Relaxed surfaces of Zr5Pb3As (P63/mcm)

Miller indices refer to the conventional cell with roughly a = 8.8 Å, c = 6.0 Å. A slab's termination, or an adsorbate's site, needn't be the most stable one. Unless it was free, the lattice is the bulk crystal's, which may come from another functional.

A (10-10) slab (4 As, 12 Pb and 20 Zr atoms), relaxed in RPBE:
36
Lattice="6.0988 0 0 0 8.8495 0 0 0 28.7289" pbc="T T F"
Pb 1.525 2.615 7.351
Pb 4.574 6.234 7.351
Zr 0 0 8.093
Zr 3.049 0 8.093
Zr 4.574 3.247 8.547
Zr 1.525 5.602 8.547
Zr 1.525 2.144 10.545
As 0 4.425 10.471
As 3.049 4.425 10.471
Zr 4.574 6.706 10.545
Pb 4.574 0.944 10.586
Pb 1.525 7.906 10.586
Zr 4.574 3.321 12.495
Zr 1.525 5.529 12.495
Zr 0 0 13.115
Zr 3.049 0 13.115
Pb 1.525 2.662 13.567
Pb 4.574 6.188 13.567
Pb 4.574 1.763 15.162
Pb 1.525 7.086 15.162
Zr 0 4.425 15.614
Zr 3.049 4.425 15.614
Zr 1.525 1.104 16.234
Zr 4.574 7.745 16.234
Pb 1.525 3.481 18.143
Pb 4.574 5.368 18.143
Zr 4.574 2.281 18.184
Zr 1.525 6.568 18.184
As 0 0 18.258
As 3.049 0 18.258
Zr 1.525 1.178 20.182
Zr 4.574 7.672 20.182
Zr 0 4.425 20.636
Zr 3.049 4.425 20.636
Pb 4.574 1.81 21.378
Pb 1.525 7.04 21.378

A (10-10) slab with H added as an adsorbate (4 As, 1 H, 12 Pb and 20 Zr atoms), relaxed in RPBE with the first 18 atoms held:
37
Lattice="6.0988 0 0 0 8.8495 0 0 0 28.7289" pbc="T T F"
Pb 1.525 2.615 6.101
Pb 4.574 6.234 6.101
Zr 0 0 6.843
Zr 3.049 0 6.843
Zr 4.574 3.247 7.297
Zr 1.525 5.602 7.297
As 0 4.425 9.221
As 3.049 4.425 9.221
Pb 4.574 0.944 9.336
Zr 1.525 2.144 9.295
Zr 4.574 6.706 9.295
Pb 1.525 7.906 9.336
Zr 4.574 3.321 11.245
Zr 1.525 5.529 11.245
Zr 0 0 11.865
Zr 3.049 0 11.865
Pb 1.525 2.662 12.317
Pb 4.574 6.188 12.317
Pb 4.574 1.762 13.918
Pb 1.525 7.08 13.906
Zr 3.053 4.425 14.353
Zr 6.095 4.425 14.353
Zr 1.525 1.083 14.981
Zr 4.574 7.754 14.992
Pb 1.525 3.474 16.848
Zr 4.574 2.275 16.947
Pb 4.574 5.365 16.884
Zr 1.525 6.566 16.913
As 0.01 0.002 17.036
As 3.039 0.002 17.036
Zr 4.574 7.621 18.93
Zr 1.525 1.23 18.998
Zr 0.01 4.378 19.343
Zr 3.04 4.378 19.343
Pb 4.574 1.777 20.127
H 1.525 3.068 20.052
Pb 1.525 6.996 20.099
